Relaxed surfaces of ZrNb7In20 (Cmcm)

Miller indices refer to the conventional cell with roughly a = 14.3 Å, b = 14.3 Å, c = 12.0 Å. A slab's termination, or an adsorbate's site, needn't be the most stable one. Unless it was free, the lattice is the bulk crystal's, which may come from another functional.

A (112) slab with H added as an adsorbate (1 H, 80 In, 28 Nb and 4 Zr atoms), relaxed in r2SCAN with the first 56 atoms held:
113
Lattice="10.1143 0 0 0.0086 23.5109 0 0 0 24.896" pbc="T T F"
In 5.611 19.108 6.344
In 9.576 1.532 6.417
In 5.654 7.511 6.378
In 9.518 13.037 6.437
In 2.051 0.067 6.856
In 2.995 6.005 6.925
In 2.052 11.72 6.91
In 3 17.735 6.862
Zr 1.743 14.975 7.015
In 0.048 17.503 6.985
In 0.041 5.752 7.06
In 5 11.563 7.066
In 5.013 23.382 7.057
Nb 3.331 20.954 7.183
Nb 1.747 3.35 7.256
Nb 3.314 9.128 7.254
In 7.182 16.612 7.435
In 8.003 22.574 7.433
In 7.16 4.929 7.492
In 7.971 10.692 7.51
Nb 8.158 19.519 7.779
Nb 6.993 1.948 7.892
Nb 8.157 7.775 7.921
Nb 7.009 13.655 7.896
In 0.58 21.062 8.006
In 4.491 3.465 8.089
In 0.558 9.307 8.135
In 4.505 15.203 8.092
In 9.48 14.887 8.819
In 5.694 20.742 8.805
In 9.446 3.152 8.868
In 5.695 8.98 8.923
In 2.114 1.529 9.524
In 2.103 13.295 9.522
In 2.95 19.177 9.499
Nb 1.797 4.523 9.609
In 2.929 7.422 9.582
Nb 3.239 10.4 9.623
Nb 1.832 16.297 9.565
Nb 3.263 22.165 9.556
In 0.012 18.607 9.799
In 5.048 1.014 9.877
In 10.097 6.882 9.914
In 5.037 12.756 9.881
In 7.152 18.045 10.134
In 8.039 0.506 10.212
In 7.138 6.316 10.241
In 8.03 12.189 10.219
Zr 8.281 20.957 10.229
Nb 6.887 3.297 10.283
Nb 8.267 9.172 10.348
Nb 6.916 15.02 10.265
In 4.434 16.683 10.843
In 4.43 4.934 10.895
In 0.636 10.829 10.913
In 0.674 22.605 10.855
In 9.445 4.408 11.545
In 9.483 16.194 11.489
In 5.69 22.097 11.511
In 5.683 10.334 11.558
Nb 1.854 17.85 12.05
Nb 3.227 0.224 12.119
In 2.072 2.993 12.141
Nb 3.21 11.994 12.135
Zr 1.839 6.062 12.182
In 2.089 14.826 12.182
In 2.982 20.711 12.155
In 2.951 8.972 12.257
In 5.065 2.508 12.534
In 5.082 14.256 12.519
In 0.02 20.136 12.483
In 10.111 8.418 12.585
Nb 6.856 4.858 12.838
Nb 8.294 10.728 12.828
Nb 6.876 16.617 12.775
In 7.187 19.599 12.816
Nb 8.329 22.503 12.791
In 7.995 1.982 12.871
In 7.172 7.851 12.898
In 8.018 13.725 12.882
In 0.667 0.376 13.529
In 4.417 18.029 13.48
In 4.442 6.317 13.553
In 0.645 12.12 13.581
In 5.617 0.085 14.343
In 5.621 11.801 14.305
In 9.559 17.728 14.285
In 9.513 5.944 14.357
Nb 3.109 1.604 14.504
Nb 3.109 13.337 14.508
Nb 1.97 19.252 14.468
Nb 1.959 7.47 14.673
In 2.045 4.43 14.917
In 2.14 16.326 14.878
In 2.955 22.122 14.896
In 2.958 10.354 14.96
Nb 8.379 0.167 15.146
Nb 6.786 17.887 15.138
Nb 6.781 6.092 15.233
In 5.064 3.739 15.343
In 5.115 15.44 15.328
In 10.085 21.271 15.331
In 10.072 9.511 15.407
Zr 8.378 12.014 15.385
In 8.026 3.456 15.531
In 7.117 9.246 15.547
In 8.07 15.308 15.487
In 7.131 21.045 15.465
In 0.503 1.989 15.992
H 2.499 6.267 16.025
In 0.59 14 15.95
In 4.494 19.597 15.978
In 4.464 7.692 16.161

A (112) slab with H added as an adsorbate (1 H, 80 In, 28 Nb and 4 Zr atoms), relaxed in r2SCAN with the first 56 atoms held:
113
Lattice="10.1143 0 0 0.0086 23.5109 0 0 0 24.896" pbc="T T F"
In 5.611 19.108 6.344
In 9.576 1.532 6.417
In 5.654 7.511 6.378
In 9.518 13.037 6.437
In 2.051 0.067 6.856
In 2.995 6.005 6.925
In 2.052 11.72 6.91
In 3 17.735 6.862
Zr 1.743 14.975 7.015
In 0.048 17.503 6.985
In 0.041 5.752 7.06
In 5 11.563 7.066
In 5.013 23.382 7.057
Nb 3.331 20.954 7.183
Nb 1.747 3.35 7.256
Nb 3.314 9.128 7.254
In 7.182 16.612 7.435
In 8.003 22.574 7.433
In 7.16 4.929 7.492
In 7.971 10.692 7.51
Nb 8.158 19.519 7.779
Nb 6.993 1.948 7.892
Nb 8.157 7.775 7.921
Nb 7.009 13.655 7.896
In 0.58 21.062 8.006
In 4.491 3.465 8.089
In 0.558 9.307 8.135
In 4.505 15.203 8.092
In 9.48 14.887 8.819
In 5.694 20.742 8.805
In 9.446 3.152 8.868
In 5.695 8.98 8.923
In 2.114 1.529 9.524
In 2.103 13.295 9.522
In 2.95 19.177 9.499
Nb 1.797 4.523 9.609
In 2.929 7.422 9.582
Nb 3.239 10.4 9.623
Nb 1.832 16.297 9.565
Nb 3.263 22.165 9.556
In 0.012 18.607 9.799
In 5.048 1.014 9.877
In 10.097 6.882 9.914
In 5.037 12.756 9.881
In 7.152 18.045 10.134
In 8.039 0.506 10.212
In 7.138 6.316 10.241
In 8.03 12.189 10.219
Zr 8.281 20.957 10.229
Nb 6.887 3.297 10.283
Nb 8.267 9.172 10.348
Nb 6.916 15.02 10.265
In 4.434 16.683 10.843
In 4.43 4.934 10.895
In 0.636 10.829 10.913
In 0.674 22.605 10.855
In 9.44 4.421 11.545
In 5.685 10.33 11.542
In 9.489 16.187 11.485
In 5.69 22.09 11.505
Nb 1.863 17.849 12.045
Nb 3.223 0.215 12.115
Nb 3.2 12.002 12.118
In 2.069 3.012 12.186
Zr 1.826 6.076 12.171
In 2.089 14.828 12.175
In 2.988 20.701 12.158
In 2.958 8.991 12.28
In 5.061 2.494 12.522
In 5.088 14.26 12.51
In 0.027 20.132 12.481
In 10.096 8.424 12.593
Nb 6.842 4.856 12.84
Nb 8.284 10.725 12.841
Nb 6.896 16.623 12.772
In 7.193 19.598 12.827
Nb 8.327 22.495 12.788
In 7.995 1.982 12.875
In 7.166 7.841 12.889
In 8.008 13.728 12.867
In 0.667 0.353 13.531
In 4.434 18.017 13.483
In 4.405 6.287 13.6
In 0.63 12.159 13.559
In 5.62 0.052 14.323
In 5.591 11.771 14.252
In 9.571 17.699 14.254
In 9.52 5.952 14.368
Nb 3.11 1.565 14.501
Nb 3.126 13.38 14.5
Nb 1.972 19.218 14.472
Nb 1.927 7.545 14.632
In 2.164 16.285 14.878
In 2.963 22.088 14.904
In 2.101 4.477 14.962
In 2.908 10.449 14.987
Nb 8.378 0.151 15.14
Nb 6.828 17.864 15.139
Nb 6.777 6.078 15.21
In 5.085 3.661 15.336
In 5.172 15.408 15.339
In 10.081 21.251 15.331
Zr 8.348 12.088 15.412
In 8.035 3.454 15.541
In 7.098 9.267 15.51
In 10.031 9.523 15.476
In 8.118 15.255 15.504
In 7.123 21.035 15.484
In 0.514 2.035 15.948
In 4.484 7.936 16.039
In 4.495 19.545 15.994
In 0.71 13.753 16.09
H 9.888 11.378 16.415

A (112) slab with N added as an adsorbate (80 In, 1 N, 28 Nb and 4 Zr atoms), relaxed in r2SCAN with the first 56 atoms held:
113
Lattice="10.1143 0 0 0.0086 23.5109 0 0 0 24.896" pbc="T T F"
In 5.611 19.108 6.344
In 9.576 1.532 6.417
In 5.654 7.511 6.378
In 9.518 13.037 6.437
In 2.051 0.067 6.856
In 2.995 6.005 6.925
In 2.052 11.72 6.91
In 3 17.735 6.862
Zr 1.743 14.975 7.015
In 0.048 17.503 6.985
In 0.041 5.752 7.06
In 5 11.563 7.066
In 5.013 23.382 7.057
Nb 3.331 20.954 7.183
Nb 1.747 3.35 7.256
Nb 3.314 9.128 7.254
In 7.182 16.612 7.435
In 8.003 22.574 7.433
In 7.16 4.929 7.492
In 7.971 10.692 7.51
Nb 8.158 19.519 7.779
Nb 6.993 1.948 7.892
Nb 8.157 7.775 7.921
Nb 7.009 13.655 7.896
In 0.58 21.062 8.006
In 4.491 3.465 8.089
In 0.558 9.307 8.135
In 4.505 15.203 8.092
In 9.48 14.887 8.819
In 5.694 20.742 8.805
In 9.446 3.152 8.868
In 5.695 8.98 8.923
In 2.114 1.529 9.524
In 2.103 13.295 9.522
In 2.95 19.177 9.499
Nb 1.797 4.523 9.609
In 2.929 7.422 9.582
Nb 3.239 10.4 9.623
Nb 1.832 16.297 9.565
Nb 3.263 22.165 9.556
In 0.012 18.607 9.799
In 5.048 1.014 9.877
In 10.097 6.882 9.914
In 5.037 12.756 9.881
In 7.152 18.045 10.134
In 8.039 0.506 10.212
In 7.138 6.316 10.241
In 8.03 12.189 10.219
Zr 8.281 20.957 10.229
Nb 6.887 3.297 10.283
Nb 8.267 9.172 10.348
Nb 6.916 15.02 10.265
In 4.434 16.683 10.843
In 4.43 4.934 10.895
In 0.636 10.829 10.913
In 0.674 22.605 10.855
In 9.444 4.418 11.545
In 5.673 10.331 11.55
In 9.492 16.181 11.485
In 5.687 22.089 11.502
Nb 1.866 17.856 12.039
Nb 3.22 0.215 12.116
Nb 3.203 11.996 12.13
In 2.067 3.008 12.191
Zr 1.836 6.072 12.17
In 2.089 14.825 12.179
In 2.986 20.706 12.155
In 2.962 8.984 12.273
In 5.061 2.494 12.521
In 5.089 14.251 12.49
In 0.028 20.136 12.473
In 10.1 8.42 12.608
Nb 6.852 4.853 12.841
Nb 8.275 10.713 12.782
In 8.012 13.725 12.845
Nb 6.904 16.606 12.797
In 7.191 19.597 12.81
Nb 8.32 22.493 12.786
In 7.999 1.981 12.882
In 7.167 7.835 12.879
In 0.663 0.342 13.536
In 4.446 18.067 13.461
In 4.417 6.28 13.592
In 0.63 12.158 13.582
In 9.559 17.686 14.225
In 5.615 0.045 14.317
In 5.608 11.789 14.275
In 9.536 5.969 14.409
Nb 3.11 1.553 14.504
Nb 3.141 13.386 14.512
Nb 1.96 19.226 14.464
Nb 1.955 7.517 14.625
In 2.173 16.308 14.847
In 2.959 22.073 14.906
In 2.112 4.464 14.974
In 2.93 10.422 15
Nb 8.363 0.128 15.142
Nb 6.774 6.073 15.208
In 5.172 15.449 15.249
Nb 6.842 17.878 15.16
In 5.097 3.634 15.342
In 10.056 21.228 15.336
In 10.061 9.564 15.399
In 8.048 3.463 15.55
In 7.086 9.247 15.505
Zr 8.332 12.09 15.478
In 7.088 21.004 15.472
In 0.506 2.032 15.94
In 4.489 7.893 16.071
In 8.086 15.555 16.097
In 4.444 19.428 16.065
In 0.966 13.665 16.256
N 8.957 13.68 16.473

A (112) slab with N added as an adsorbate (80 In, 1 N, 28 Nb and 4 Zr atoms), relaxed in r2SCAN with the first 56 atoms held:
113
Lattice="10.1143 0 0 0.0086 23.5109 0 0 0 24.896" pbc="T T F"
In 5.611 19.108 6.344
In 9.576 1.532 6.417
In 5.654 7.511 6.378
In 9.518 13.037 6.437
In 2.051 0.067 6.856
In 2.995 6.005 6.925
In 2.052 11.72 6.91
In 3 17.735 6.862
Zr 1.743 14.975 7.015
In 0.048 17.503 6.985
In 0.041 5.752 7.06
In 5 11.563 7.066
In 5.013 23.382 7.057
Nb 3.331 20.954 7.183
Nb 1.747 3.35 7.256
Nb 3.314 9.128 7.254
In 7.182 16.612 7.435
In 8.003 22.574 7.433
In 7.16 4.929 7.492
In 7.971 10.692 7.51
Nb 8.158 19.519 7.779
Nb 6.993 1.948 7.892
Nb 8.157 7.775 7.921
Nb 7.009 13.655 7.896
In 0.58 21.062 8.006
In 4.491 3.465 8.089
In 0.558 9.307 8.135
In 4.505 15.203 8.092
In 9.48 14.887 8.819
In 5.694 20.742 8.805
In 9.446 3.152 8.868
In 5.695 8.98 8.923
In 2.114 1.529 9.524
In 2.103 13.295 9.522
In 2.95 19.177 9.499
Nb 1.797 4.523 9.609
In 2.929 7.422 9.582
Nb 3.239 10.4 9.623
Nb 1.832 16.297 9.565
Nb 3.263 22.165 9.556
In 0.012 18.607 9.799
In 5.048 1.014 9.877
In 10.097 6.882 9.914
In 5.037 12.756 9.881
In 7.152 18.045 10.134
In 8.039 0.506 10.212
In 7.138 6.316 10.241
In 8.03 12.189 10.219
Zr 8.281 20.957 10.229
Nb 6.887 3.297 10.283
Nb 8.267 9.172 10.348
Nb 6.916 15.02 10.265
In 4.434 16.683 10.843
In 4.43 4.934 10.895
In 0.636 10.829 10.913
In 0.674 22.605 10.855
In 9.444 4.419 11.54
In 9.501 16.205 11.506
In 5.684 22.082 11.509
In 5.686 10.339 11.556
Nb 3.213 0.226 12.101
Nb 3.204 11.998 12.135
Nb 1.867 17.849 12.053
In 2.065 3.013 12.179
Zr 1.84 6.069 12.166
In 2.094 14.826 12.175
In 2.989 20.704 12.15
In 2.969 8.976 12.264
In 5.056 2.504 12.511
In 5.083 14.244 12.498
In 0.021 20.119 12.455
In 10.106 8.415 12.597
Nb 6.884 16.565 12.681
Nb 6.857 4.857 12.841
Nb 8.288 10.728 12.834
In 7.202 19.59 12.833
Nb 8.303 22.48 12.81
In 7.997 1.982 12.867
In 7.166 7.846 12.901
In 8.021 13.735 12.881
In 0.643 0.394 13.507
In 4.445 18.061 13.498
In 4.424 6.27 13.593
In 0.644 12.133 13.576
In 5.622 0.063 14.3
In 5.62 11.822 14.315
In 9.549 17.75 14.337
In 9.539 5.964 14.394
Nb 3.112 1.572 14.491
Nb 3.116 13.366 14.51
Nb 1.968 19.254 14.473
Nb 1.966 7.496 14.618
In 2.931 22.13 14.835
In 2.142 16.327 14.889
In 2.108 4.447 14.964
In 2.94 10.41 14.966
Nb 8.356 0.152 15.158
Nb 6.786 6.059 15.216
In 5.131 15.464 15.244
Nb 6.773 17.935 15.236
In 5.114 3.627 15.342
In 10.069 21.251 15.275
In 10.076 9.514 15.41
Zr 8.395 12.053 15.383
In 8.079 3.442 15.534
In 7.128 9.295 15.535
In 8.1 15.314 15.514
In 0.546 1.956 16.004
In 4.524 7.941 16.03
In 0.617 13.982 15.961
In 7.127 21.271 15.957
In 4.133 19.4 16.253
N 6.287 19.363 16.398

A (112) slab with N added as an adsorbate (80 In, 1 N, 28 Nb and 4 Zr atoms), relaxed in r2SCAN with the first 56 atoms held:
113
Lattice="10.1143 0 0 0.0086 23.5109 0 0 0 24.896" pbc="T T F"
In 5.611 19.108 6.344
In 9.576 1.532 6.417
In 5.654 7.511 6.378
In 9.518 13.037 6.437
In 2.051 0.067 6.856
In 2.995 6.005 6.925
In 2.052 11.72 6.91
In 3 17.735 6.862
Zr 1.743 14.975 7.015
In 0.048 17.503 6.985
In 0.041 5.752 7.06
In 5 11.563 7.066
In 5.013 23.382 7.057
Nb 3.331 20.954 7.183
Nb 1.747 3.35 7.256
Nb 3.314 9.128 7.254
In 7.182 16.612 7.435
In 8.003 22.574 7.433
In 7.16 4.929 7.492
In 7.971 10.692 7.51
Nb 8.158 19.519 7.779
Nb 6.993 1.948 7.892
Nb 8.157 7.775 7.921
Nb 7.009 13.655 7.896
In 0.58 21.062 8.006
In 4.491 3.465 8.089
In 0.558 9.307 8.135
In 4.505 15.203 8.092
In 9.48 14.887 8.819
In 5.694 20.742 8.805
In 9.446 3.152 8.868
In 5.695 8.98 8.923
In 2.114 1.529 9.524
In 2.103 13.295 9.522
In 2.95 19.177 9.499
Nb 1.797 4.523 9.609
In 2.929 7.422 9.582
Nb 3.239 10.4 9.623
Nb 1.832 16.297 9.565
Nb 3.263 22.165 9.556
In 0.012 18.607 9.799
In 5.048 1.014 9.877
In 10.097 6.882 9.914
In 5.037 12.756 9.881
In 7.152 18.045 10.134
In 8.039 0.506 10.212
In 7.138 6.316 10.241
In 8.03 12.189 10.219
Zr 8.281 20.957 10.229
Nb 6.887 3.297 10.283
Nb 8.267 9.172 10.348
Nb 6.916 15.02 10.265
In 4.434 16.683 10.843
In 4.43 4.934 10.895
In 0.636 10.829 10.913
In 0.674 22.605 10.855
In 9.442 4.403 11.543
In 9.481 16.193 11.489
In 5.688 22.091 11.506
In 5.677 10.32 11.56
Nb 3.222 0.22 12.112
Nb 3.191 11.989 12.132
Nb 1.851 17.848 12.051
In 2.072 2.991 12.158
Zr 1.827 6.026 12.208
In 2.955 8.96 12.234
In 2.084 14.825 12.178
In 2.98 20.709 12.156
In 5.061 2.491 12.499
In 5.077 14.248 12.516
In 0.018 20.135 12.483
In 0.007 8.402 12.582
Nb 6.822 4.853 12.821
Nb 8.284 10.717 12.825
Nb 6.873 16.612 12.776
In 7.184 19.597 12.818
Nb 8.326 22.504 12.788
In 7.985 1.986 12.879
In 7.178 7.858 12.902
In 8.01 13.718 12.884
In 0.663 0.387 13.53
In 4.414 18.024 13.482
In 4.455 6.46 13.585
In 0.625 12.123 13.577
In 5.616 0.066 14.323
In 9.479 5.895 14.253
In 5.608 11.774 14.298
In 9.556 17.724 14.285
Nb 3.128 1.585 14.506
Nb 3.099 13.342 14.498
Nb 1.966 19.252 14.468
Nb 1.951 7.449 14.862
In 2.927 10.371 14.901
In 2.13 16.314 14.879
In 2.951 22.117 14.904
In 2.018 4.408 15.03
Nb 8.371 0.176 15.143
Nb 6.785 17.883 15.139
Nb 6.774 6.061 15.247
In 5.098 3.671 15.264
In 5.111 15.434 15.326
In 10.084 21.279 15.332
In 10 9.502 15.404
Zr 8.34 11.988 15.387
In 8.065 15.298 15.486
In 7.134 21.04 15.466
In 8.083 3.455 15.563
In 7.055 9.144 15.585
In 0.524 1.918 16.041
In 0.572 13.973 15.954
In 4.495 19.595 15.972
N 2.344 6.424 16.327
In 4.449 6.594 16.746

A (112) slab (80 In, 28 Nb and 4 Zr atoms), relaxed in r2SCAN with the first 56 atoms held:
112
Lattice="10.1143 0 0 0.0086 23.5109 0 0 0 24.896" pbc="T T F"
In 5.611 19.108 6.344
In 9.576 1.532 6.417
In 5.654 7.511 6.378
In 9.518 13.037 6.437
In 2.051 0.067 6.856
In 2.995 6.005 6.925
In 2.052 11.72 6.91
In 3 17.735 6.862
Zr 1.743 14.975 7.015
In 0.048 17.503 6.985
In 0.041 5.752 7.06
In 5 11.563 7.066
In 5.013 23.382 7.057
Nb 3.331 20.954 7.183
Nb 1.747 3.35 7.256
Nb 3.314 9.128 7.254
In 7.182 16.612 7.435
In 8.003 22.574 7.433
In 7.16 4.929 7.492
In 7.971 10.692 7.51
Nb 8.158 19.519 7.779
Nb 6.993 1.948 7.892
Nb 8.157 7.775 7.921
Nb 7.009 13.655 7.896
In 0.58 21.062 8.006
In 4.491 3.465 8.089
In 0.558 9.307 8.135
In 4.505 15.203 8.092
In 9.48 14.887 8.819
In 5.694 20.742 8.805
In 9.446 3.152 8.868
In 5.695 8.98 8.923
In 2.114 1.529 9.524
In 2.103 13.295 9.522
In 2.95 19.177 9.499
Nb 1.797 4.523 9.609
In 2.929 7.422 9.582
Nb 3.239 10.4 9.623
Nb 1.832 16.297 9.565
Nb 3.263 22.165 9.556
In 0.012 18.607 9.799
In 5.048 1.014 9.877
In 10.097 6.882 9.914
In 5.037 12.756 9.881
In 7.152 18.045 10.134
In 8.039 0.506 10.212
In 7.138 6.316 10.241
In 8.03 12.189 10.219
Zr 8.281 20.957 10.229
Nb 6.887 3.297 10.283
Nb 8.267 9.172 10.348
Nb 6.916 15.02 10.265
In 4.434 16.683 10.843
In 4.43 4.934 10.895
In 0.636 10.829 10.913
In 0.674 22.605 10.855
In 9.444 4.418 11.542
In 9.483 16.194 11.485
In 5.689 22.09 11.502
In 5.685 10.341 11.555
Nb 1.853 17.851 12.047
Nb 3.224 0.216 12.113
Nb 3.203 12.003 12.132
In 2.07 3.007 12.185
Zr 1.836 6.067 12.166
In 2.088 14.834 12.179
In 2.981 20.707 12.154
In 2.966 8.978 12.262
In 5.064 2.496 12.518
In 5.082 14.265 12.515
In 0.02 20.137 12.481
In 10.105 8.416 12.597
Nb 6.853 4.858 12.841
Nb 8.288 10.726 12.833
Nb 6.878 16.622 12.773
In 7.188 19.601 12.815
Nb 8.324 22.499 12.788
In 7.999 1.985 12.876
In 7.166 7.846 12.895
In 8.016 13.728 12.874
In 0.666 0.359 13.528
In 4.421 18.038 13.476
In 4.421 6.278 13.59
In 0.64 12.134 13.577
In 5.623 0.053 14.316
In 5.617 11.823 14.309
In 9.56 17.72 14.27
In 9.535 5.967 14.396
Nb 3.116 1.564 14.501
Nb 3.11 13.366 14.501
Nb 1.965 19.247 14.47
Nb 1.962 7.502 14.616
In 2.146 16.332 14.888
In 2.961 22.097 14.903
In 2.112 4.456 14.967
In 2.938 10.414 14.959
Nb 8.375 0.155 15.14
Nb 6.796 17.893 15.14
Nb 6.778 6.074 15.212
In 5.103 3.641 15.335
In 5.117 15.456 15.329
In 10.077 21.261 15.331
In 10.074 9.519 15.41
Zr 8.384 12.046 15.383
In 8.058 3.461 15.543
In 7.123 9.292 15.53
In 8.066 15.305 15.483
In 7.122 21.028 15.473
In 0.524 2.01 15.963
In 4.512 7.936 16.041
In 0.595 13.997 15.951
In 4.475 19.541 16.007
